Relaxed structures from a DFT study of pyridine adsorbed on bare TiN(100)

They can include metastable forms and reference structures, such as a clean host or a free molecule. Learned potentials proposed many of the starting structures, and made any amorphous part.

A slab (C5H5N53Ti52), relaxed in r2SCAN+rVV10 with the first 52 atoms held:
115
Lattice="10.77 0 0 0 10.77 0 0 0 27" pbc="T T F"
N 0 0 5
Ti 2.071 0.414 5
N 4.142 0.828 5
Ti 6.213 1.243 5
N 8.285 1.657 5
Ti 10.356 2.071 5
N 1.657 2.485 5
Ti 3.728 2.9 5
N 5.799 3.314 5
Ti 7.87 3.728 5
N 9.941 4.142 5
Ti 1.243 4.557 5
N 3.314 4.971 5
Ti 5.385 5.385 5
N 7.456 5.799 5
Ti 9.527 6.213 5
N 0.828 6.628 5
Ti 2.9 7.042 5
N 4.971 7.456 5
Ti 7.042 7.87 5
N 9.113 8.285 5
Ti 0.414 8.699 5
N 2.485 9.113 5
Ti 4.557 9.527 5
N 6.628 9.941 5
Ti 8.699 10.356 5
Ti 0 0 7.112
N 2.071 0.414 7.112
Ti 4.142 0.828 7.112
N 6.213 1.243 7.112
Ti 8.285 1.657 7.112
N 10.356 2.071 7.112
Ti 1.657 2.485 7.112
N 3.728 2.9 7.112
Ti 5.799 3.314 7.112
N 7.87 3.728 7.112
Ti 9.941 4.142 7.112
N 1.243 4.557 7.112
Ti 3.314 4.971 7.112
N 5.385 5.385 7.112
Ti 7.456 5.799 7.112
N 9.527 6.213 7.112
Ti 0.828 6.628 7.112
N 2.9 7.042 7.112
Ti 4.971 7.456 7.112
N 7.042 7.87 7.112
Ti 9.113 8.285 7.112
N 0.414 8.699 7.112
Ti 2.485 9.113 7.112
N 4.557 9.527 7.112
Ti 6.628 9.941 7.112
N 8.699 10.356 7.112
Ti 2.074 0.414 9.219
N 4.144 0.827 9.238
Ti 6.214 1.242 9.221
N 8.286 1.653 9.239
Ti 10.356 2.069 9.218
N 1.657 2.485 9.238
Ti 3.728 2.9 9.221
N 5.8 3.314 9.238
Ti 7.87 3.731 9.218
N 9.94 4.146 9.239
Ti 1.243 4.557 9.221
N 3.313 4.972 9.238
Ti 5.382 5.386 9.219
N 7.455 5.801 9.237
Ti 9.523 6.233 9.232
N 0.826 6.628 9.242
Ti 2.896 7.042 9.218
N 4.975 7.457 9.24
Ti 7.064 7.874 9.233
N 9.113 8.285 9.244
Ti 0.392 8.695 9.233
N 2.482 9.112 9.24
Ti 4.561 9.527 9.218
N 6.63 9.941 9.242
Ti 8.703 10.336 9.232
N 0.001 10.769 9.237
Ti 0.01 0.005 11.223
Ti 4.142 0.827 11.229
Ti 8.284 1.661 11.226
Ti 1.657 2.488 11.228
Ti 5.8 3.312 11.228
Ti 9.943 4.138 11.226
Ti 3.314 4.973 11.229
Ti 7.447 5.795 11.223
Ti 0.832 6.627 11.232
Ti 4.969 7.457 11.228
Ti 2.488 9.112 11.228
Ti 6.625 9.942 11.232
N 2.075 0.416 11.38
N 6.213 1.244 11.383
N 10.358 2.071 11.387
N 3.728 2.9 11.383
N 7.869 3.728 11.387
N 1.243 4.555 11.383
N 5.382 5.383 11.381
N 9.53 6.201 11.369
N 2.899 7.041 11.383
N 7.027 7.862 11.373
Ti 9.114 8.285 11.356
N 0.431 8.707 11.371
N 4.558 9.528 11.383
N 8.697 10.368 11.37
N 9.132 8.284 13.596
H 8.639 6.283 13.72
H 9.626 10.285 13.714
C 8.854 7.171 14.304
C 9.441 9.391 14.299
C 8.873 7.124 15.686
C 9.492 9.426 15.681
H 8.639 6.194 16.188
H 9.75 10.352 16.179
C 9.201 8.271 16.401
H 9.23 8.266 17.483

A slab (C5H5N53Ti52), relaxed in r2SCAN+rVV10 with the first 52 atoms held:
115
Lattice="10.77 0 0 0 10.77 0 0 0 27" pbc="T T F"
N 0 0 5
Ti 2.071 0.414 5
N 4.142 0.828 5
Ti 6.213 1.243 5
N 8.285 1.657 5
Ti 10.356 2.071 5
N 1.657 2.485 5
Ti 3.728 2.9 5
N 5.799 3.314 5
Ti 7.87 3.728 5
N 9.941 4.142 5
Ti 1.243 4.557 5
N 3.314 4.971 5
Ti 5.385 5.385 5
N 7.456 5.799 5
Ti 9.527 6.213 5
N 0.828 6.628 5
Ti 2.9 7.042 5
N 4.971 7.456 5
Ti 7.042 7.87 5
N 9.113 8.285 5
Ti 0.414 8.699 5
N 2.485 9.113 5
Ti 4.557 9.527 5
N 6.628 9.941 5
Ti 8.699 10.356 5
Ti 0 0 7.112
N 2.071 0.414 7.112
Ti 4.142 0.828 7.112
N 6.213 1.243 7.112
Ti 8.285 1.657 7.112
N 10.356 2.071 7.112
Ti 1.657 2.485 7.112
N 3.728 2.9 7.112
Ti 5.799 3.314 7.112
N 7.87 3.728 7.112
Ti 9.941 4.142 7.112
N 1.243 4.557 7.112
Ti 3.314 4.971 7.112
N 5.385 5.385 7.112
Ti 7.456 5.799 7.112
N 9.527 6.213 7.112
Ti 0.828 6.628 7.112
N 2.9 7.042 7.112
Ti 4.971 7.456 7.112
N 7.042 7.87 7.112
Ti 9.113 8.285 7.112
N 0.414 8.699 7.112
Ti 2.485 9.113 7.112
N 4.557 9.527 7.112
Ti 6.628 9.941 7.112
N 8.699 10.356 7.112
N -0.001 -0.001 9.238
Ti 2.071 0.414 9.22
N 4.143 0.829 9.238
Ti 6.213 1.247 9.218
N 8.284 1.661 9.239
Ti 10.355 2.07 9.221
N 1.657 2.486 9.238
Ti 3.728 2.9 9.221
N 5.8 3.316 9.242
Ti 7.868 3.748 9.231
N 9.941 4.142 9.237
Ti 1.24 4.557 9.216
N 3.318 4.972 9.24
Ti 5.407 5.389 9.234
N 7.456 5.799 9.243
Ti 9.505 6.209 9.234
N 0.825 6.627 9.24
Ti 2.902 7.042 9.216
N 4.972 7.456 9.237
Ti 7.045 7.85 9.231
N 9.112 8.282 9.242
Ti 0.415 8.698 9.222
N 2.485 9.112 9.238
Ti 4.557 9.529 9.221
N 6.629 9.938 9.239
Ti 8.699 10.352 9.218
Ti 10.768 0.001 11.229
Ti 4.144 0.828 11.229
Ti 8.283 1.653 11.226
Ti 1.659 2.486 11.228
Ti 5.795 3.312 11.232
Ti 9.952 4.142 11.223
Ti 3.312 4.972 11.228
Ti 0.83 6.627 11.228
Ti 4.961 7.456 11.223
Ti 9.117 8.287 11.232
Ti 2.483 9.113 11.228
Ti 6.629 9.946 11.226
N 2.071 0.414 11.384
N 6.213 1.243 11.384
N 10.357 2.07 11.386
N 3.727 2.899 11.383
N 7.874 3.716 11.369
N 1.244 4.555 11.381
N 5.367 5.385 11.373
Ti 7.456 5.799 11.355
N 9.545 6.214 11.371
N 2.898 7.044 11.381
N 7.038 7.882 11.368
N 0.415 8.7 11.383
N 4.555 9.529 11.386
N 8.699 10.356 11.384
N 7.466 5.804 13.594
H 8.67 4.131 13.712
H 6.264 7.478 13.715
C 8.162 4.889 14.299
C 6.79 6.731 14.301
C 8.213 4.871 15.68
C 6.781 6.777 15.682
H 8.795 4.107 16.179
H 6.214 7.551 16.183
C 7.508 5.832 16.399
H 7.525 5.843 17.481

A slab (C5H5N53Ti52), relaxed in r2SCAN+rVV10 with the first 52 atoms held:
115
Lattice="10.77 0 0 0 10.77 0 0 0 27" pbc="T T F"
N 0 0 5
Ti 2.071 0.414 5
N 4.142 0.828 5
Ti 6.213 1.243 5
N 8.285 1.657 5
Ti 10.356 2.071 5
N 1.657 2.485 5
Ti 3.728 2.9 5
N 5.799 3.314 5
Ti 7.87 3.728 5
N 9.941 4.142 5
Ti 1.243 4.557 5
N 3.314 4.971 5
Ti 5.385 5.385 5
N 7.456 5.799 5
Ti 9.527 6.213 5
N 0.828 6.628 5
Ti 2.9 7.042 5
N 4.971 7.456 5
Ti 7.042 7.87 5
N 9.113 8.285 5
Ti 0.414 8.699 5
N 2.485 9.113 5
Ti 4.557 9.527 5
N 6.628 9.941 5
Ti 8.699 10.356 5
Ti 0 0 7.112
N 2.071 0.414 7.112
Ti 4.142 0.828 7.112
N 6.213 1.243 7.112
Ti 8.285 1.657 7.112
N 10.356 2.071 7.112
Ti 1.657 2.485 7.112
N 3.728 2.9 7.112
Ti 5.799 3.314 7.112
N 7.87 3.728 7.112
Ti 9.941 4.142 7.112
N 1.243 4.557 7.112
Ti 3.314 4.971 7.112
N 5.385 5.385 7.112
Ti 7.456 5.799 7.112
N 9.527 6.213 7.112
Ti 0.828 6.628 7.112
N 2.9 7.042 7.112
Ti 4.971 7.456 7.112
N 7.042 7.87 7.112
Ti 9.113 8.285 7.112
N 0.414 8.699 7.112
Ti 2.485 9.113 7.112
N 4.557 9.527 7.112
Ti 6.628 9.941 7.112
N 8.699 10.356 7.112
N 10.769 0.004 9.24
Ti 2.071 0.411 9.219
N 4.142 0.829 9.238
Ti 6.214 1.243 9.221
N 8.285 1.659 9.242
Ti 10.352 2.093 9.233
N 1.655 2.485 9.237
Ti 3.725 2.899 9.218
N 5.803 3.315 9.239
Ti 7.89 3.732 9.232
N 9.941 4.142 9.243
Ti 1.223 4.553 9.232
N 3.31 4.969 9.239
Ti 5.388 5.385 9.218
N 7.457 5.8 9.237
Ti 9.531 6.191 9.233
N 0.828 6.625 9.242
Ti 2.899 7.042 9.221
N 4.971 7.455 9.238
Ti 7.042 7.873 9.219
N 9.114 8.281 9.24
Ti 0.414 8.694 9.218
N 2.484 9.112 9.238
Ti 4.557 9.527 9.221
N 6.629 9.943 9.238
Ti 8.699 10.36 9.218
Ti 4.145 0.829 11.228
Ti 8.284 1.653 11.232
Ti 1.661 2.476 11.223
Ti 5.795 3.313 11.226
Ti 3.318 4.971 11.226
Ti 7.452 5.809 11.223
Ti 0.829 6.631 11.232
Ti 4.968 7.456 11.228
Ti 9.114 8.287 11.228
Ti 2.483 9.113 11.229
Ti 6.63 9.941 11.229
Ti 10.769 10.768 11.228
N 2.073 0.411 11.38
N 6.212 1.242 11.383
N 10.364 2.055 11.371
N 3.728 2.898 11.387
N 7.858 3.726 11.369
Ti 9.941 4.142 11.355
N 1.255 4.559 11.369
N 5.385 5.387 11.387
N 9.519 6.229 11.371
N 2.901 7.042 11.383
N 7.04 7.874 11.38
N 0.415 8.698 11.383
N 4.556 9.527 11.383
N 8.698 10.356 11.383
N 9.941 4.143 13.592
H 1.173 3.654 13.714
H 7.938 4.631 13.711
C 0.281 3.852 14.299
C 8.829 4.434 14.297
C 0.321 3.837 15.681
C 8.788 4.452 15.679
H 1.249 3.592 16.181
H 7.86 4.697 16.178
C 9.939 4.146 16.398
H 9.939 4.146 17.48

A slab (C5H5N53Ti52), relaxed in rev-vdW-DF2 with the first 52 atoms held:
115
Lattice="10.7851 0 0 0 10.7851 0 0 0 27.0378" pbc="T T F"
N 0 0 5.007
Ti 2.074 0.415 5.007
N 4.148 0.829 5.007
Ti 6.222 1.245 5.007
N 8.297 1.659 5.007
Ti 10.37 2.074 5.007
N 1.659 2.489 5.007
Ti 3.733 2.904 5.007
N 5.807 3.319 5.007
Ti 7.881 3.733 5.007
N 9.955 4.148 5.007
Ti 1.245 4.563 5.007
N 3.319 4.978 5.007
Ti 5.393 5.393 5.007
N 7.466 5.807 5.007
Ti 9.54 6.222 5.007
N 0.829 6.637 5.007
Ti 2.904 7.052 5.007
N 4.978 7.466 5.007
Ti 7.052 7.881 5.007
N 9.126 8.297 5.007
Ti 0.415 8.711 5.007
N 2.489 9.126 5.007
Ti 4.563 9.54 5.007
N 6.637 9.955 5.007
Ti 8.711 10.37 5.007
Ti 0 0 7.122
N 2.074 0.415 7.122
Ti 4.148 0.829 7.122
N 6.222 1.245 7.122
Ti 8.297 1.659 7.122
N 10.37 2.074 7.122
Ti 1.659 2.489 7.122
N 3.733 2.904 7.122
Ti 5.807 3.319 7.122
N 7.881 3.733 7.122
Ti 9.955 4.148 7.122
N 1.245 4.563 7.122
Ti 3.319 4.978 7.122
N 5.393 5.393 7.122
Ti 7.466 5.807 7.122
N 9.54 6.222 7.122
Ti 0.829 6.637 7.122
N 2.904 7.052 7.122
Ti 4.978 7.466 7.122
N 7.052 7.881 7.122
Ti 9.126 8.297 7.122
N 0.415 8.711 7.122
Ti 2.489 9.126 7.122
N 4.563 9.54 7.122
Ti 6.637 9.955 7.122
N 8.711 10.37 7.122
Ti 2.086 0.42 9.234
Ti 6.223 1.242 9.215
Ti 10.36 2.071 9.235
Ti 3.766 2.898 9.246
Ti 7.856 3.713 9.246
Ti 1.247 4.562 9.23
Ti 5.397 5.375 9.228
Ti 9.54 6.22 9.23
N 0.829 6.638 9.25
Ti 2.904 7.055 9.23
Ti 7.047 7.902 9.23
Ti 0.411 8.713 9.23
Ti 4.586 9.561 9.242
Ti 8.681 10.378 9.243
N 10.781 0.001 9.254
N 4.151 0.832 9.258
N 8.293 1.659 9.257
N 1.664 2.489 9.253
N 5.808 3.315 9.277
N 9.949 4.144 9.253
N 3.321 4.976 9.254
N 7.465 5.808 9.255
N 4.979 7.468 9.257
N 9.122 8.299 9.254
N 2.494 9.13 9.253
N 6.637 9.956 9.257
Ti 0.007 0.002 11.241
N 6.227 1.224 11.207
Ti 1.653 2.489 11.241
Ti 9.959 4.149 11.24
Ti 3.318 4.982 11.244
Ti 7.467 5.807 11.242
Ti 0.828 6.639 11.242
Ti 4.979 7.474 11.244
Ti 9.122 8.299 11.245
Ti 2.485 9.126 11.241
Ti 4.155 0.827 11.318
Ti 8.292 1.651 11.318
N 2.075 0.417 11.405
N 10.368 2.076 11.404
N 3.718 2.922 11.366
N 7.888 3.757 11.367
N 1.244 4.566 11.393
N 5.39 5.402 11.39
N 9.542 6.224 11.393
N 2.901 7.054 11.394
N 7.052 7.884 11.395
N 0.414 8.711 11.394
N 4.552 9.522 11.37
Ti 6.632 9.969 11.436
N 8.729 10.357 11.369
Ti 5.808 3.327 11.478
N 5.951 2.641 13.432
C 4.943 1.7 13.728
C 7.242 2.152 13.726
C 6.516 10.562 13.652
C 5.172 0.351 13.84
C 7.542 0.818 13.839
H 3.958 2.119 13.95
H 7.995 2.914 13.948
H 8.545 0.536 14.172
H 6.699 9.635 14.214
H 4.351 10.495 14.173

A slab (C5H5N53Ti52), relaxed in vdW-DF2 with the first 52 atoms held:
115
Lattice="11.0371 0 0 0 11.0371 0 0 0 27.6696" pbc="T T F"
N 0 0 5.124
Ti 2.122 0.424 5.124
N 4.245 0.849 5.124
Ti 6.367 1.274 5.124
N 8.491 1.698 5.124
Ti 10.613 2.122 5.124
N 1.698 2.547 5.124
Ti 3.821 2.972 5.124
N 5.943 3.396 5.124
Ti 8.065 3.821 5.124
N 10.188 4.245 5.124
Ti 1.274 4.67 5.124
N 3.396 5.094 5.124
Ti 5.519 5.519 5.124
N 7.641 5.943 5.124
Ti 9.763 6.367 5.124
N 0.849 6.792 5.124
Ti 2.972 7.217 5.124
N 5.094 7.641 5.124
Ti 7.217 8.065 5.124
N 9.339 8.491 5.124
Ti 0.424 8.915 5.124
N 2.547 9.339 5.124
Ti 4.67 9.763 5.124
N 6.792 10.188 5.124
Ti 8.915 10.613 5.124
Ti 0 0 7.288
N 2.122 0.424 7.288
Ti 4.245 0.849 7.288
N 6.367 1.274 7.288
Ti 8.491 1.698 7.288
N 10.613 2.122 7.288
Ti 1.698 2.547 7.288
N 3.821 2.972 7.288
Ti 5.943 3.396 7.288
N 8.065 3.821 7.288
Ti 10.188 4.245 7.288
N 1.274 4.67 7.288
Ti 3.396 5.094 7.288
N 5.519 5.519 7.288
Ti 7.641 5.943 7.288
N 9.763 6.367 7.288
Ti 0.849 6.792 7.288
N 2.972 7.217 7.288
Ti 5.094 7.641 7.288
N 7.217 8.065 7.288
Ti 9.339 8.491 7.288
N 0.424 8.915 7.288
Ti 2.547 9.339 7.288
N 4.67 9.763 7.288
Ti 6.792 10.188 7.288
N 8.915 10.613 7.288
Ti 2.137 0.429 9.449
Ti 6.368 1.269 9.449
Ti 10.599 2.119 9.45
Ti 1.28 4.67 9.446
Ti 5.524 5.495 9.449
Ti 9.762 6.364 9.447
Ti 2.973 7.22 9.448
Ti 0.417 8.915 9.446
N 11.033 0.001 9.481
N 4.246 0.85 9.477
N 8.489 1.698 9.476
N 1.705 2.547 9.481
Ti 3.868 2.967 9.47
N 5.945 3.393 9.495
Ti 8.026 3.795 9.468
N 10.181 4.24 9.48
N 3.401 5.092 9.482
N 7.639 5.944 9.485
N 0.849 6.793 9.476
N 5.096 7.642 9.486
Ti 7.21 8.093 9.451
N 9.334 8.493 9.482
N 2.553 9.344 9.48
Ti 4.705 9.787 9.463
N 6.792 10.187 9.472
Ti 8.872 10.618 9.464
Ti 0.014 0.001 11.508
N 6.373 1.247 11.463
Ti 1.687 2.547 11.507
Ti 10.193 4.249 11.507
Ti 3.399 5.098 11.515
Ti 7.64 5.938 11.512
Ti 0.847 6.793 11.511
Ti 5.098 7.653 11.515
Ti 9.332 8.495 11.516
Ti 2.541 9.335 11.508
Ti 4.24 0.84 11.573
Ti 8.499 1.689 11.573
N 3.809 2.989 11.625
N 8.069 3.843 11.628
N 1.273 4.673 11.647
N 9.765 6.369 11.647
N 2.969 7.218 11.648
N 0.425 8.914 11.648
N 4.662 9.745 11.633
N 8.93 10.6 11.629
N 2.123 0.426 11.659
N 10.612 2.125 11.659
N 5.517 5.524 11.654
N 7.216 8.074 11.66
Ti 5.945 3.401 11.806
Ti 6.785 10.206 11.765
N 6.093 2.68 13.78
C 6.667 10.853 14.024
C 5.079 1.734 14.104
C 7.395 2.197 14.1
C 5.314 0.389 14.231
C 7.695 0.866 14.228
H 4.101 2.154 14.311
H 8.135 2.961 14.305
H 8.69 0.584 14.558
H 6.853 9.932 14.579
H 4.507 10.783 14.564
